Relaxed crystal structures

AgIn2Te3I (Cm), relaxed in r2SCAN+rVV10:
{"group": "Cm", "cell": {"a": 8.725, "b": 8.885, "c": 6.411, "beta": 89.61}, "sites": [["Ag", "2a", 0.5, 0, 0], ["In", "4b", 0.2215, 0.2715, 0.5615], ["I", "2a", 0.2294, 0, 0.2981], ["Te", "2a", 0.7509, 0, 0.2668], ["Te", "4b", -0.0257, 0.222, 0.8254]]}

Pb2In2Te3 (R-3m), relaxed in r2SCAN+rVV10:
{"group": "R-3m", "cell": {"a": 4.584, "c": 37.921}, "sites": [["Te", "3a", 0, 0, 0], ["In", "6c", 0, 0, 0.1431], ["Pb", "6c", 0, 0, 0.2843], ["Te", "6c", 0, 0, 0.4323]]}

KInGeTe4 (I222), relaxed in r2SCAN+rVV10:
{"group": "I222", "cell": {"a": 8.724, "b": 8.511, "c": 6.925}, "sites": [["K", "2a", 0, 0, 0], ["In", "2d", 0, 0.5, 0], ["Ge", "2b", 0.5, 0, 0], ["Te", "8k", 0.1679, 0.6729, 0.272]]}

CsInGeTe4 (P2), relaxed in r2SCAN+rVV10:
{"group": "P2", "cell": {"a": 5.916, "b": 6.019, "c": 8.794, "beta": 111.41}, "sites": [["In", "1a", 0, 0, 0], ["Ge", "1c", 0.5, 0.4883, 0], ["Cs", "1d", 0.5, 0.7597, 0.5], ["Te", "2e", 0.3796, 0.2612, 0.2086], ["Te", "2e", 0.8415, 0.728, 0.202]]}

CsInGeTe4 (C2), relaxed in r2SCAN+rVV10:
{"group": "C2", "cell": {"a": 12.625, "b": 6.854, "c": 8.863, "beta": 133.26}, "sites": [["Cs", "2a", 0, 0.09, 0], ["In", "2b", 0, -0.0456, 0.5], ["Ge", "2b", 0, 0.4565, 0.5], ["Te", "4c", 0.1906, 0.229, 0.5583], ["Te", "4c", 0.126, 0.6829, 0.8206]]}

KInSnTe4 (Immm), relaxed in r2SCAN+rVV10:
{"group": "Immm", "cell": {"a": 5.863, "b": 8.837, "c": 8.942}, "sites": [["K", "2a", 0, 0, 0], ["In", "2d", 0.5, 0, 0.5], ["Sn", "2c", 0.5, 0.5, 0], ["Te", "8l", 0, 0.2731, 0.2763]]}

KInSnTe4 (I222), relaxed in r2SCAN+rVV10:
{"group": "I222", "cell": {"a": 8.722, "b": 8.671, "c": 7.091}, "sites": [["K", "2a", 0, 0, 0], ["In", "2d", 0, 0.5, 0], ["Sn", "2b", 0.5, 0, 0], ["Te", "8k", 0.176, 0.6751, 0.2547]]}

NaInSnTe4 (I-4), relaxed in r2SCAN+rVV10:
{"group": "I-4", "cell": {"a": 6.922, "c": 10.938}, "sites": [["Na", "2a", 0, 0, 0], ["Sn", "2b", 0, 0, 0.5], ["In", "2c", 0, 0.5, 0.25], ["Te", "8g", 0.2582, 0.2827, 0.8541]]}

KInGeTe4 (I-4), relaxed in r2SCAN+rVV10:
{"group": "I-4", "cell": {"a": 7.494, "c": 9.184}, "sites": [["K", "2a", 0, 0, 0], ["Ge", "2b", 0, 0, 0.5], ["In", "2c", 0, 0.5, 0.25], ["Te", "8g", 0.297, 0.2971, 0.8446]]}

NaInGeTe4 (I-4), relaxed in PBEsol:
{"group": "I-4", "cell": {"a": 6.775, "c": 10.414}, "sites": [["Na", "2a", 0, 0, 0], ["Ge", "2b", 0, 0, 0.5], ["In", "2c", 0, 0.5, 0.25], ["Te", "8g", 0.261, 0.3015, 0.8545]]}

NaInSnTe4 (I-4), relaxed in PBEsol:
{"group": "I-4", "cell": {"a": 6.79, "c": 11.152}, "sites": [["Na", "2a", 0, 0, 0], ["Sn", "2b", 0, 0, 0.5], ["In", "2c", 0, 0.5, 0.25], ["Te", "8g", 0.252, 0.2881, 0.8513]]}

NaInSnTe4 (I-4), relaxed in PBEsol:
{"group": "I-4", "cell": {"a": 7.057, "c": 10.633}, "sites": [["Na", "2a", 0, 0, 0], ["In", "2b", 0, 0, 0.5], ["Sn", "2c", 0, 0.5, 0.25], ["Te", "8g", 0.2646, 0.2718, 0.8536]]}

NaInSnTe4 (I-4), relaxed in r2SCAN:
{"group": "I-4", "cell": {"a": 6.966, "c": 11.239}, "sites": [["Na", "2a", 0, 0, 0], ["Sn", "2b", 0, 0, 0.5], ["In", "2c", 0, 0.5, 0.25], ["Te", "8g", 0.2635, 0.2798, 0.8568]]}
